Relaxed surfaces of Ga4P10Si9Te3 (Pm-3)

Miller indices refer to the conventional cell with roughly a = 10.1 Å. A slab's termination, or an adsorbate's site, needn't be the most stable one. Unless it was free, the lattice is the bulk crystal's, which may come from another functional.

A (211) slab (24 Ga, 60 P, 54 Si and 18 Te atoms), relaxed in r2SCAN+rVV10:
156
Lattice="14.1608 0 0 0 17.3434 0 0 0 27.2302" pbc="T T F"
Te 9.343 13.653 6.503
Te 12.8 11.734 6.779
P 4.874 13.964 7.002
P 7.157 17.143 7.238
Ga 7.131 14.705 7.427
P 4.19 10.213 8.059
Si 3.95 15.62 8.12
Si 5.219 0.163 8.258
P 14.137 15.378 8.347
P 0.623 4.508 8.398
Si 13.403 13.163 8.591
P 4.554 4.023 8.698
P 9.512 4.044 8.666
Ga 4.545 12.5 8.811
Ga 9.658 12.534 8.831
Te 1.915 1.381 8.917
Si 9.955 1.865 8.908
P 5.859 8.979 8.945
Ga 14.011 6.606 8.986
Si 8.193 0.325 9.141
Si 12.213 1.447 9.103
P 11.82 7.176 9.302
P 9.395 10.272 9.441
Si 1.987 15.457 9.377
Si 2.479 10.134 9.472
Si 4.814 2.001 9.635
P 13.232 3.463 9.6
P 7.816 13.92 9.606
Si 0.928 11.947 9.699
Ga 2.558 4.569 9.814
Si 12.973 16.669 9.813
Ga 11.323 4.926 9.933
P 1.452 8.124 9.891
P 11.606 13.331 10.03
Si 5.919 5.105 10.125
P 2.623 13.359 10.105
Si 8.014 4.082 10.345
P 7.06 1.908 10.381
Ga 7.229 10.359 10.351
Si 5.301 7.38 10.472
P 6.279 12.589 10.466
Te 5.144 16.047 10.472
Si 8.741 15.768 10.569
P 3.017 6.806 10.737
Te 8.768 6.975 10.819
Si 11.147 15.417 10.79
P 11.972 8.296 11.207
Si 2.147 16.969 11.17
Te 10.731 1.392 11.317
Si 10.514 10.148 11.385
P 14.139 0.172 11.61
Si 3.513 1.519 11.568
Ga 14.114 2.546 11.586
Ga 0.004 8.981 11.628
P 14.127 11.32 11.643
P 2.149 3.352 11.838
Te 3.508 10.228 11.78
Si 11.91 11.986 11.886
P 11.151 4.738 12.328
Si 3.016 13.367 12.342
Te 5.463 4.471 12.545
Si 5.366 13.001 12.524
Ga 7.068 1.129 12.599
Si 8.882 4.364 12.553
Si 6.222 7.633 12.679
P 7.126 9.724 12.657
P 7.866 16.213 12.664
Te 9.041 12.88 12.795
P 11.609 15.442 13.027
P 2.546 15.504 12.996
Ga 2.675 6.786 13.088
Ga 11.526 6.95 13.068
P 12.673 3.36 13.315
Si 9.317 9.838 13.413
Si 1.29 12.02 13.356
P 4.879 1.211 13.493
Si 7.929 6.294 13.538
P 6.247 14.917 13.542
P 2.201 4.571 13.737
P 0.833 8.208 13.688
Si 13.313 16.83 13.692
Si 11.924 13.286 13.817
P 8.568 2.421 13.915
Si 5.79 11.104 13.874
Ga 4.405 16.338 14.142
P 4.534 7.621 14.234
P 9.632 7.683 14.203
Ga 9.716 16.175 14.162
Te 12.2 10.244 14.435
Ga 0.012 4.652 14.631
P 13.376 6.912 14.567
P 14.115 13.4 14.573
Si 0.858 15.491 14.552
Te 1.618 1.31 14.685
Si 12.359 1.417 14.677
Si 1.714 10.124 14.707
P 10.091 1.044 14.902
Si 4.065 9.758 14.888
Si 9.331 11.139 15.345
P 4.932 2.429 15.392
Te 3.572 12.896 15.451
Ga 7.127 3.235 15.645
P 7.103 5.609 15.62
P 7.115 11.805 15.587
Ga 7.076 14.144 15.602
Si 3.567 4.262 15.662
Si 10.727 12.977 15.845
Te 10.51 4.389 15.913
P 9.269 14.828 16.023
Si 4.933 6.155 16.06
Si 10.094 7.707 16.44
Te 12.473 16.149 16.412
P 4.063 16.319 16.493
Si 12.501 7.356 16.661
P 0.02 3.873 16.85
Te 1.936 7.078 16.758
P 0.802 10.535 16.764
Si 1.779 15.744 16.758
Si 13.227 1.699 16.885
Ga 14.012 12.766 16.879
Si 1.161 0.676 17.105
P 4.457 9.766 17.125
P 9.636 9.794 17.2
Ga 9.919 0.855 17.297
P 5.628 15.001 17.34
Ga 4.522 1.212 17.416
Si 8.269 6.455 17.418
Si 6.153 11.177 17.531
P 8.01 2.318 17.63
Si 2.267 3.781 17.596
P 13.425 9.204 17.624
P 11.846 12.852 17.789
Si 4.601 12.99 17.758
Si 5.093 7.668 17.853
P 9.421 15.949 17.929
Si 9.028 4.334 18.127
Si 13.048 5.456 18.09
Ga 7.23 16.519 18.245
Si 11.286 3.916 18.322
Te 5.166 4.4 18.313
P 1.221 14.146 18.285
Ga 2.536 10.624 18.419
Ga 11.583 10.59 18.399
P 2.526 1.758 18.532
P 11.73 1.737 18.564
Si 7.838 9.962 18.639
P 6.457 1.273 18.832
P 7.105 7.747 18.883
Si 1.861 5.618 18.972
Si 3.131 7.504 19.11
P 2.891 12.912 19.171
Ga 14.11 8.42 19.803
P 14.084 5.981 19.993
P 2.207 9.161 20.229
Te 8.442 11.39 20.452
Te 11.899 9.472 20.727

A (210) slab (24 Ga, 60 P, 54 Si and 18 Te atoms), relaxed in r2SCAN+rVV10:
156
Lattice="10.0132 0 0 0 22.3903 0 0 0 27.6942" pbc="T T F"
Te 5.079 2.168 6.89
Te 5.009 9.376 6.98
P 3.138 5.758 7.219
P 6.896 5.78 7.22
Te 9.924 19.102 7.34
Si 9.857 0.185 7.735
Si 5.027 4.598 7.818
P 3.214 13.823 7.988
P 6.781 13.836 7.988
P -0.001 3.876 8.217
Si 3.587 7.712 8.227
Si 6.434 7.725 8.236
P 1.116 10.595 8.222
P 8.892 10.598 8.22
P 3.24 17.763 8.212
P 6.731 17.778 8.204
Ga 2.234 15.757 8.698
Ga 7.744 15.776 8.71
Si 1.128 20.854 8.809
Ga 1.773 5.16 9.07
Ga 8.257 5.179 9.068
Si 4.995 14.498 9.232
Si 8.413 21.255 9.169
Si 5 1.358 9.327
P 9.993 1.995 9.376
Ga 1.904 12.528 9.442
Ga 8.092 12.532 9.435
P 9.998 15.737 9.399
Si 4.99 16.967 9.44
Si 2.115 9.05 9.519
Si 7.907 9.059 9.528
Si 7.999 18.972 9.629
Si 2.015 18.889 9.716
P 3.184 0.151 9.93
Si 5.018 3.611 9.958
P 6.797 0.239 10.193
Te 5.008 6.966 10.316
P 1.104 7.147 10.3
P 8.927 7.156 10.303
P 10.001 13.704 10.329
Si 9.984 17.821 10.405
Ga 1.856 1.874 10.802
P 2.98 4.003 10.8
P 7.043 4.049 10.815
Ga 8.197 1.973 10.888
Si 3.79 9.846 11.121
Si 6.226 9.849 11.125
Te 9.952 21.106 11.284
P 3.191 12.02 11.389
P 6.81 12.025 11.388
Si 4.997 13.465 11.372
Si 5.008 17.883 11.622
P 6.781 19.349 11.624
P 3.212 19.359 11.625
Te 2.761 15.681 11.677
Te 7.22 15.691 11.673
Te 10.012 10.181 11.889
Si 3.79 21.591 11.913
Si 6.118 21.521 12.115
Ga 1.854 6.984 12.548
Ga 8.186 7.001 12.556
Si 10.008 13.442 12.612
P 9.99 17.504 12.704
P 3.07 4.992 12.772
P 6.971 5.014 12.794
Te 5.026 2.004 12.968
P 1.151 1.696 13.064
P 8.902 1.697 13.117
P 3.234 8.792 13.07
P 6.793 8.799 13.073
Si 1.907 12.22 13.292
Si 8.09 12.231 13.291
Ga 1.842 18.748 13.407
Ga 8.138 18.767 13.421
Si 4.998 14.483 13.456
P 9.997 15.497 13.709
Si 4.997 16.834 13.742
Si 2.563 22.378 13.814
Si 7.45 0.012 13.881
Si 5.016 5.556 13.952
P 0.016 6.894 13.986
Si 5.016 7.908 14.239
Ga 1.875 3.623 14.273
Ga 8.171 3.643 14.287
Si 1.923 10.159 14.403
Si 8.106 10.171 14.402
P 3.22 13.592 14.621
P 6.779 13.599 14.624
P 1.112 20.693 14.577
P 8.863 20.694 14.63
Te 4.987 20.386 14.727
P 3.042 17.377 14.9
P 6.943 17.398 14.922
P 0.023 4.887 14.99
Si 0.006 8.948 15.082
Ga 1.827 15.389 15.138
Ga 8.159 15.406 15.146
Si 3.896 0.869 15.579
Si 6.223 0.8 15.781
Te 0.001 12.209 15.805
Te 2.793 6.699 16.021
Te 7.253 6.709 16.017
P 3.232 3.041 16.07
P 6.801 3.032 16.069
Si 5.005 4.508 16.072
Si 5.016 8.925 16.323
P 3.204 10.365 16.306
P 6.822 10.371 16.305
Te 0.061 1.285 16.41
Si 3.788 12.541 16.569
Si 6.223 12.544 16.573
Ga 1.816 20.417 16.806
P 2.97 18.341 16.879
P 7.033 18.388 16.894
Ga 8.157 20.516 16.893
Si 0.029 4.569 17.289
P 0.012 8.687 17.365
P 1.087 15.234 17.391
P 8.909 15.243 17.394
Te 5.005 15.424 17.378
P 3.216 22.151 17.501
Si 4.995 18.779 17.736
P 6.829 22.239 17.764
Si 7.999 3.501 17.978
Si 2.014 3.419 18.065
Si 2.106 13.332 18.166
Si 7.899 13.34 18.175
Si 5.024 5.424 18.255
P 0.015 6.653 18.295
Ga 1.921 9.858 18.259
Ga 8.11 9.863 18.252
P 0.02 20.395 18.318
Si 5.013 21.032 18.367
Si 1.601 1.136 18.525
Si 5.018 7.893 18.463
Ga 1.756 17.211 18.626
Ga 8.24 17.231 18.624
Si 8.885 1.536 18.885
Ga 2.269 6.614 18.984
Ga 7.779 6.633 18.996
P 3.282 4.613 19.49
P 6.774 4.627 19.482
P 1.121 11.792 19.474
P 8.898 11.795 19.472
Si 3.579 14.666 19.458
Si 6.427 14.678 19.467
P 0.001 18.514 19.477
P 3.232 8.554 19.706
P 6.8 8.567 19.706
Si 4.987 17.792 19.876
Si 0.157 22.205 19.959
Te 0.089 3.288 20.354
P 3.117 16.61 20.474
P 6.875 16.632 20.476
Te 5.004 13.015 20.714
Te 4.934 20.222 20.804

A (111) slab (16 Ga, 40 P, 36 Si and 12 Te atoms), relaxed in r2SCAN+rVV10 with the first 39 atoms held:
104
Lattice="14.1608 0 0 7.0804 12.2636 0 0 0 25.2364" pbc="T T F"
Si 10.621 0.04 10.457
Si 1.805 3.046 10.457
Si 8.816 9.178 10.457
Si 14.986 5.18 10.767
P 11.621 6.709 10.837
P 16.701 6.709 10.837
Si 11.153 8.959 10.767
Si 16.343 10.389 10.767
P 14.161 11.108 10.837
P 5.677 2.363 11.423
P 9.276 3.735 11.423
P 6.288 6.166 11.423
Ga 0 0 11.528
Ga 7.08 4.088 12.22
P 11.965 0.353 12.325
P 1.404 1.725 12.325
P 7.872 10.185 12.325
P 14.161 5.243 12.911
P 11.621 9.642 12.911
P 16.701 9.642 12.911
Si 11.979 5.963 12.982
Si 17.168 7.392 12.982
Si 13.335 11.172 12.982
Si 5.276 1.042 13.291
Si 10.621 4.048 13.291
Si 5.345 7.174 13.291
Te 8.642 0.901 13.49
Te 3.54 4.329 13.49
Te 9.059 7.033 13.49
P 2.988 0.811 13.619
P 11.965 2.182 13.619
P 6.288 9.271 13.619
Ga 14.161 3.052 13.686
Ga 9.723 10.738 13.686
Ga 18.598 10.738 13.686
Si 15.518 6.439 14.33
Si 11.979 7.869 14.33
Si 14.986 10.219 14.33
P 7.08 4.088 14.545
P 11.625 1.362 6.812
P 2.447 1.515 6.812
P 7.169 9.387 6.812
P 6.293 1.13 7.692
Si 13.167 2.774 7.655
P 10.035 4.885 7.692
P 4.913 6.248 7.692
Si 19.336 10.016 7.655
Si 9.979 11.737 7.655
Te 15.979 4.831 7.941
Te 10.355 8.273 7.941
Te 16.148 11.423 7.941
Ga 4.254 2.173 8.107
Ga 10.152 2.597 8.107
Si 12.232 4.805 8.126
Ga 6.835 7.493 8.107
Si 18.045 8.191 8.126
Si 12.206 11.532 8.126
P 14.161 8.176 8.407
Si 15.176 2.015 8.466
Si 8.318 10.377 8.466
Si 18.988 12.135 8.466
P 0 0 9.166
Si 13.419 6.312 9.447
Si 16.146 8.465 9.447
Si 12.917 9.75 9.447
Ga 7.015 1.034 9.924
Ga 9.758 5.558 9.924
Ga 4.468 5.672 9.924
P 9.237 1.849 10.135
P 4.063 3.34 10.135
P 7.941 7.075 10.135
Te 12.527 3.141 10.216
Te 19.338 9.279 10.216
Te 10.617 12.108 10.216
P 14.161 8.176 14.912
Si 6.105 2.117 15.316
Si 9.275 4.228 15.316
Si 5.862 5.918 15.316
P 15.018 2.945 15.869
P 9.203 10.049 15.869
P 18.262 11.533 15.869
Si 8.182 1.105 15.969
Ga 2.725 1.434 15.954
Ga 11.556 1.643 15.954
Si 3.947 4.625 15.969
Si 9.113 6.533 15.969
Ga 6.96 9.186 15.954
Si 15.79 5.16 16.279
Si 10.735 8.273 16.279
Si 15.958 11.094 16.279
Te 12.367 5.4 16.404
Te 17.461 8.01 16.404
Te 12.654 11.117 16.404
P 4.562 2.646 16.859
P 9.588 2.628 16.859
P 7.091 6.99 16.859
Ga 0 0 17.245
P 13.465 2.195 17.252
Ga 14.161 8.176 17.306
P 19.688 10.564 17.252
P 9.329 11.769 17.252
P 14.366 5.863 17.877
P 12.056 9.154 17.877
P 16.061 9.51 17.877

A (210) slab (24 Ga, 60 P, 54 Si and 18 Te atoms), relaxed in r2SCAN+rVV10 with the first 57 atoms held:
156
Lattice="10.0132 0 0 0 22.3903 0 0 0 27.5237" pbc="T T F"
P 3.211 11.998 11.438
P 6.802 11.998 11.438
Si 5.007 13.433 11.423
Te 2.798 15.673 11.608
Te 7.215 15.673 11.608
Si 5.007 17.913 11.793
P 3.211 19.348 11.778
P 6.802 19.348 11.778
Te 0 10.208 11.872
Si 3.839 21.531 12.129
Si 6.174 21.531 12.129
Ga 1.869 6.985 12.444
Ga 8.144 6.985 12.444
P 3.105 4.979 12.61
P 6.908 4.979 12.61
Si 0 13.478 12.706
P 0 17.525 12.808
Te 5.007 1.975 12.86
P 1.12 1.7 12.997
P 8.893 1.7 12.997
P 3.211 8.786 13.044
P 6.802 8.786 13.044
Si 1.921 12.239 13.325
Si 8.093 12.239 13.325
Si 5.007 14.477 13.511
Ga 1.869 18.748 13.579
Ga 8.144 18.748 13.579
Si 2.454 0 13.847
Si 7.559 0 13.847
Si 5.007 5.576 13.803
P 0 15.522 13.809
P 0 6.869 13.885
Si 5.007 16.815 13.891
Ga 1.869 3.642 14.115
Ga 8.144 3.642 14.115
Si 5.007 7.913 14.183
Si 1.921 10.151 14.369
Si 8.093 10.151 14.369
P 3.211 13.605 14.65
P 6.802 13.605 14.65
P 1.12 20.69 14.697
P 8.893 20.69 14.697
Te 5.007 20.415 14.835
P 0 4.865 14.887
Si 0 8.912 14.989
P 3.105 17.411 15.084
P 6.908 17.411 15.084
Ga 1.869 15.405 15.25
Ga 8.144 15.405 15.25
Si 3.839 0.859 15.565
Si 6.174 0.859 15.565
Te 0 12.183 15.822
P 3.211 3.042 15.916
P 6.802 3.042 15.916
Si 5.007 4.477 15.901
Te 2.798 6.717 16.086
Te 7.215 6.717 16.086
Te 5.007 9.531 7.004
P 3.164 5.866 7.101
P 6.849 5.866 7.101
Te 3.21 2.316 7.273
Te 6.803 2.316 7.273
Si 5.007 4.501 7.62
Te 0 18.568 7.572
Si 0 0.044 7.81
P 3.228 13.854 8.039
P 6.786 13.854 8.039
P 0 3.844 8.111
Si 3.595 7.786 8.149
Si 6.418 7.786 8.149
P 1.116 10.662 8.251
P 8.898 10.662 8.251
P 3.285 17.83 8.32
P 6.729 17.83 8.32
Ga 2.243 15.81 8.689
Ga 7.77 15.81 8.689
Ga 1.799 5.146 8.89
Ga 8.215 5.146 8.89
Si 5.007 1.336 8.963
P 0 1.972 9.294
Si 5.007 14.514 9.3
Si 1.543 21.25 9.292
Si 8.47 21.25 9.292
P 0 15.801 9.391
Si 2.12 9.067 9.477
Si 7.893 9.067 9.477
Ga 1.898 12.577 9.509
Ga 8.115 12.577 9.509
Si 5.007 16.982 9.588
Si 5.007 3.519 9.724
Si 1.984 18.971 9.745
Si 8.029 18.971 9.745
P 3.263 0.159 10.144
P 6.75 0.159 10.144
Te 5.007 6.986 10.242
P 1.098 7.138 10.199
P 8.915 7.138 10.199
P 0 13.756 10.418
Si 0 17.859 10.405
P 3.002 4.01 10.637
P 7.011 4.01 10.637
Ga 1.857 1.944 10.725
Ga 8.156 1.944 10.725
Si 3.793 9.829 11.096
Si 6.22 9.829 11.096
Te 0 21.177 11.402
Si 5.007 8.85 16.309
P 3.198 10.308 16.289
P 6.815 10.308 16.289
Te 0 1.159 16.373
Si 3.769 12.473 16.555
Si 6.245 12.473 16.555
Ga 1.769 20.42 16.972
Ga 8.244 20.42 16.972
P 3.041 18.391 17.085
P 6.972 18.391 17.085
Si 0 4.547 17.213
P 0 8.612 17.297
P 1.094 15.181 17.467
P 8.92 15.181 17.467
P 3.223 22.201 17.549
P 6.791 22.201 17.549
Te 5.007 15.378 17.552
Si 2.025 3.466 17.893
Si 7.988 3.466 17.893
Si 5.007 19.098 18.037
Si 5.007 5.391 18.121
Si 2.044 13.206 18.129
Si 7.97 13.206 18.129
Ga 1.905 9.761 18.231
Ga 8.108 9.761 18.231
P 0 6.595 18.267
Si 1.581 1.233 18.436
Si 8.432 1.233 18.436
Si 5.007 7.849 18.452
P 0 20.353 18.488
Ga 1.762 17.132 18.725
Ga 8.251 17.132 18.725
Si 5.007 21.424 18.899
Ga 2.262 6.57 18.956
Ga 7.751 6.57 18.956
P 3.289 4.558 19.378
P 6.724 4.558 19.378
P 1.112 11.677 19.478
P 8.901 11.677 19.478
Si 5.007 17.146 19.517
Si 3.496 14.427 19.555
Si 6.517 14.427 19.555
P 0 18.42 19.56
P 3.224 8.503 19.706
P 6.789 8.503 19.706
Si 0 0.923 20.226
Te 0 3.518 20.324
P 3.127 16.413 20.55
P 6.886 16.413 20.55
Te 5.007 12.787 20.726

A (201) slab (24 Ga, 60 P, 54 Si and 18 Te atoms), relaxed in r2SCAN+rVV10 with the first 57 atoms held:
156
Lattice="10.0132 0 0 0 22.3903 0 0 0 27.5425" pbc="T T F"
Ga 1.869 17.076 11.34
Ga 8.144 17.076 11.34
P 0 15.635 11.456
Te 2.798 13.434 11.608
Te 7.215 13.434 11.608
P 0 11.233 11.76
Te 5.007 7.705 11.872
Ga 1.869 9.792 11.876
Ga 8.144 9.792 11.876
P 1.12 7.567 12.147
P 8.893 7.567 12.147
P 3.211 22.22 12.411
P 6.802 22.22 12.411
Te 0 4.214 12.596
Si 1.921 1.717 12.652
Si 8.093 1.717 12.652
Si 5.007 15.717 12.749
Si 5.007 11.531 12.804
Si 3.839 4.999 12.988
Si 6.174 4.999 12.988
Ga 1.869 20.419 13.011
Ga 8.144 20.419 13.011
P 3.105 16.91 13.346
P 6.908 16.91 13.346
P 0 14.634 13.46
P 3.211 10.392 13.677
P 6.802 10.392 13.677
Si 2.454 6.717 13.847
Si 7.559 6.717 13.847
Si 0 12.337 13.803
Si 5.007 13.619 13.848
Si 5.007 22.205 13.846
Si 0 1.098 13.891
P 3.211 3.042 14.017
P 6.802 3.042 14.017
P 0 21.191 14.234
P 3.105 18.914 14.348
P 6.908 18.914 14.348
Si 3.839 8.435 14.706
Si 6.174 8.435 14.706
Ga 1.869 15.405 14.683
Ga 8.144 15.405 14.683
Si 5.007 1.903 14.89
Si 5.007 20.107 14.945
Si 1.921 11.717 15.042
Si 8.093 11.717 15.042
Te 0 9.22 15.099
P 3.211 13.605 15.283
P 6.802 13.605 15.283
P 1.12 5.867 15.547
P 8.893 5.867 15.547
Ga 1.869 3.642 15.818
Ga 8.144 3.642 15.818
Te 5.007 5.73 15.822
P 0 2.201 15.934
Te 2.798 0 16.086
Te 7.215 0 16.086
Te 0 16.11 6.875
P 0 2.383 7.241
Te 3.027 4.435 7.262
Te 6.986 4.435 7.262
P 1.136 20.88 7.406
P 8.878 20.88 7.406
Te 5.007 21.039 7.48
P 3.147 13.334 7.555
P 6.866 13.334 7.555
Ga 1.47 0.774 7.957
Ga 8.543 0.774 7.957
Si 5.007 3.027 8.177
Si 1.821 15.015 8.384
Si 8.192 15.015 8.384
P 3.056 8.044 8.633
P 6.957 8.044 8.633
P 0 5.661 8.765
Si 3.867 18.656 8.82
Si 6.147 18.656 8.82
Si 5.007 13.315 8.975
P 3.316 1.555 9.145
P 6.697 1.555 9.145
Ga 2.282 11.953 9.19
Ga 7.732 11.953 9.19
Si 0 3.451 9.271
Si 5.007 7.167 9.342
Si 2.255 20.338 9.299
Si 7.758 20.338 9.299
Si 5.007 4.829 9.515
P 3.186 16.465 9.502
P 6.828 16.465 9.502
Si 0 14.318 9.702
P 0 12.087 9.766
P 3.148 9.92 9.895
P 6.865 9.92 9.895
Ga 1.767 6.478 10.039
Ga 8.247 6.478 10.039
Si 3.831 21.972 10.15
Si 6.182 21.972 10.15
Si 5.007 11.198 10.42
Si 5.007 15.242 10.37
Si 1.946 2.82 10.541
Si 8.067 2.82 10.541
Te 0 0.15 10.672
P 3.152 4.729 10.855
P 6.861 4.729 10.855
P 1.105 19.297 11.059
P 8.908 19.297 11.059
Te 5.007 19.007 11.216
P 0 20.088 16.112
Ga 1.887 18.719 16.35
Ga 8.126 18.719 16.35
Te 5.007 16.764 16.521
P 1.107 16.503 16.657
P 8.906 16.503 16.657
P 3.17 8.707 16.883
P 6.843 8.707 16.883
Si 1.904 10.596 17.089
Si 8.109 10.596 17.089
Te 0 13.229 17.095
Si 5.007 2.211 17.282
Si 5.007 20.574 17.317
Ga 1.747 6.901 17.634
Ga 8.266 6.901 17.634
Si 3.833 13.849 17.551
Si 6.18 13.849 17.551
P 3.139 3.49 17.804
P 6.874 3.49 17.804
P 0 1.293 17.905
Si 0 21.441 17.879
Si 5.007 8.716 18.232
P 3.19 19.339 18.189
P 6.823 19.339 18.189
Si 5.007 6.288 18.313
Si 0 9.959 18.386
Si 2.265 15.476 18.429
Si 7.748 15.476 18.429
Ga 2.268 1.448 18.5
Ga 7.745 1.448 18.5
P 3.287 11.842 18.496
P 6.726 11.842 18.496
Si 5.007 0.094 18.725
P 0 7.759 18.944
Si 3.862 17.176 18.9
Si 6.151 17.176 18.9
P 3.072 5.366 19.04
P 6.941 5.366 19.04
Si 1.802 20.79 19.271
Si 8.212 20.79 19.271
Si 5.007 10.761 19.726
Ga 1.449 12.639 19.71
Ga 8.564 12.639 19.71
P 3.135 0.061 20.13
P 6.878 0.061 20.13
Te 5.007 14.693 20.222
P 1.138 14.903 20.32
P 8.875 14.903 20.32
P 0 10.993 20.443
Te 0 19.719 20.806

A (111) slab (32 Ga, 80 P, 72 Si and 24 Te atoms), relaxed in r2SCAN+rVV10 with the first 82 atoms held:
208
Lattice="14.1608 0 0 0 24.5273 0 0 0 25.8223" pbc="T T F"
Te 10.621 0.241 10.844
Te 1.979 2.945 10.844
Te 8.642 9.077 10.844
Te 3.54 12.505 10.844
Te 9.059 15.209 10.844
Te 1.561 21.341 10.844
Si 12.425 3.086 11.043
Si 5.276 9.218 11.043
Si 10.621 12.224 11.043
Si 5.345 15.35 11.043
Si 12.356 21.481 11.043
Si 3.54 24.487 11.043
P 7.08 1.155 11.423
Si 4.898 1.875 11.352
Si 10.088 3.305 11.352
P 4.541 5.554 11.423
P 9.62 5.554 11.423
Si 6.255 7.084 11.352
P 0 13.419 11.423
Si 11.979 14.139 11.352
Si 3.007 15.568 11.352
P 2.54 17.818 11.423
P 11.621 17.818 11.423
Si 13.335 19.348 11.352
P 0.792 6.097 12.009
P 11.965 8.529 12.009
P 1.404 9.901 12.009
P 7.872 18.361 12.009
P 4.885 20.793 12.009
P 8.484 22.164 12.009
Ga 0 0 12.114
Ga 7.08 12.264 12.114
Ga 0 8.176 12.806
Ga 7.08 20.439 12.806
P 13.369 2.078 12.911
P 5.677 10.539 12.911
P 9.276 11.91 12.911
P 6.288 14.342 12.911
P 12.757 22.802 12.911
P 2.196 24.174 12.911
P 4.541 2.622 13.497
P 9.62 2.622 13.497
P 7.08 7.021 13.497
P 2.54 14.885 13.497
P 11.621 14.885 13.497
P 0 19.284 13.497
Si 7.906 1.092 13.568
Si 4.073 4.871 13.568
Si 9.263 6.301 13.568
Si 0.825 13.355 13.568
Si 11.153 17.135 13.568
Si 2.182 18.564 13.568
Si 1.735 5.09 13.877
Si 10.621 8.216 13.877
Si 1.805 11.222 13.877
Si 8.816 17.353 13.877
Si 3.54 20.479 13.877
Si 8.885 23.485 13.877
Te 12.182 5.23 14.076
Te 3.54 7.935 14.076
Te 12.599 11.362 14.076
Te 5.102 17.494 14.076
Te 10.621 20.198 14.076
Te 5.519 23.626 14.076
P 0.792 2.993 14.204
P 9.276 10.081 14.204
P 4.092 11.453 14.204
P 7.872 15.257 14.204
P 2.196 22.345 14.204
P 11.173 23.717 14.204
Ga 2.643 1.526 14.272
Ga 11.518 1.526 14.272
Ga 7.08 9.212 14.272
Ga 4.438 13.789 14.272
Ga 9.723 13.789 14.272
Ga 0 21.476 14.272
Si 6.255 2.045 14.916
Si 9.263 4.395 14.916
Si 5.724 5.824 14.916
Si 13.335 14.308 14.916
Si 2.182 16.658 14.916
Si 12.804 18.088 14.916
P 12.079 5.985 7.114
P 9.968 19.768 7.141
P 2.923 7.499 7.159
P 14.076 2.943 7.422
P 4.628 10.711 7.425
P 9.465 10.752 7.439
P 7.122 14.986 7.389
P 11.676 23.031 7.419
P 2.295 23.14 7.364
Si 8.717 6.917 7.776
Te 10.789 4.036 8.044
Te 12.283 19.454 8.008
Te 5.203 7.196 8.134
Te 5.017 0.463 8.323
Si 11.243 0.499 8.301
Si 1.841 2.302 8.297
Ga 13.937 5.148 8.345
Ga 2.698 9.621 8.342
P 0.817 11.075 8.259
Si 4.192 12.702 8.293
Si 9.065 14.436 8.328
Te 4.087 16.482 8.303
P 4.147 19.827 8.262
Si 0.872 21.726 8.313
P 7.901 23.343 8.28
Si 8.095 9.168 8.376
Ga 6.794 17.046 8.441
Ga 9.771 21.88 8.356
P 2.027 6.018 8.529
P 10.962 7.33 8.467
Te 12.211 13.084 8.534
P 9.025 18.259 8.483
Ga 4.131 22.215 8.499
Ga 11.082 9.665 8.644
Si 9.025 0.668 8.734
Si 3.216 4.068 8.719
Si 1.967 12.919 8.715
Si 10.291 16.33 8.691
Si 1.965 19.775 8.727
Si 2.295 0.149 8.991
Si 12.954 1.885 9.047
P 7.084 4.092 9.04
Si 6.106 10.215 9.03
Si 5.874 14.101 9.041
P 0.01 16.345 8.998
Si 9.287 12.277 9.077
Si 13.075 22.628 9.092
P 0.006 0.026 9.766
P 7.073 12.202 9.772
Si 7.918 6.062 9.911
Si 8.284 2.477 10.027
Si 5.115 3.826 10.045
Si 1.227 14.728 10.009
Si 12.176 16.073 10.044
Si 0.789 18.208 10.017
Ga 0.063 11.212 10.473
Ga 4.432 18.997 10.472
Ga 7.136 23.459 10.504
Ga 11.491 6.676 10.643
P 13.342 5.188 10.686
Ga 2.628 6.694 10.686
P 3.009 9.014 10.689
P 11.994 10.399 10.688
P 6.263 17.462 10.714
Ga 9.691 18.932 10.65
P 10.073 21.256 10.685
P 4.887 22.652 10.716
P 14.152 8.185 15.159
P 7.074 20.438 15.17
P 0.002 16.348 15.434
P 7.073 4.087 15.485
Si 1.179 6.334 15.904
Si 11.961 8.038 15.913
Si 0.965 10.159 15.894
Si 8.316 18.577 15.898
Si 4.89 20.302 15.888
Si 8.058 22.493 15.914
P 2.958 0.713 16.449
Te 8.745 0.89 16.392
P 4.965 14.495 16.441
Te 10.57 16.489 16.438
P 11.956 2.265 16.467
Ga 0.041 3.058 16.54
Si 12.031 5.711 16.542
Si 3.112 7.628 16.548
P 6.232 9.336 16.451
Ga 9.736 10.664 16.541
Ga 4.358 10.826 16.534
P 10.157 13.057 16.497
Ga 7.234 15.358 16.537
P 13.283 21.54 16.466
Ga 2.586 22.862 16.54
Ga 11.412 23.099 16.547
Si 13.095 11.268 16.553
Si 5.029 18.003 16.555
Si 10.151 19.897 16.553
Si 5.974 23.371 16.561
Si 5.251 1.102 16.837
Si 5.448 7.149 16.859
Si 3.399 16.251 16.881
Si 12.459 19.345 16.869
Te 8.828 6.849 16.968
Si 12.462 13.627 17.018
Si 10.305 4.07 17.075
Te 3.775 4.204 17.27
Te 1.606 18.899 17.256
P 14.088 5.273 17.422
P 2.516 9.615 17.436
P 11.71 9.693 17.43
P 7.045 17.534 17.441
P 4.53 21.876 17.449
P 9.591 21.894 17.44
P 11.902 0.506 17.824
P 1.524 1.684 17.816
Ga 6.587 4.224 17.768
P 7.796 10.084 17.821
Ga 7.088 12.27 17.812
P 4.825 12.772 17.814
P 8.646 13.969 17.848
Ga 13.763 16.047 17.754
P 0.678 22.306 17.834
Ga 14.132 24.507 17.81
P 6.844 6.442 18.484
Te 1.946 15.021 18.517
P 13.667 18.366 18.515
P 5.196 2.541 18.585
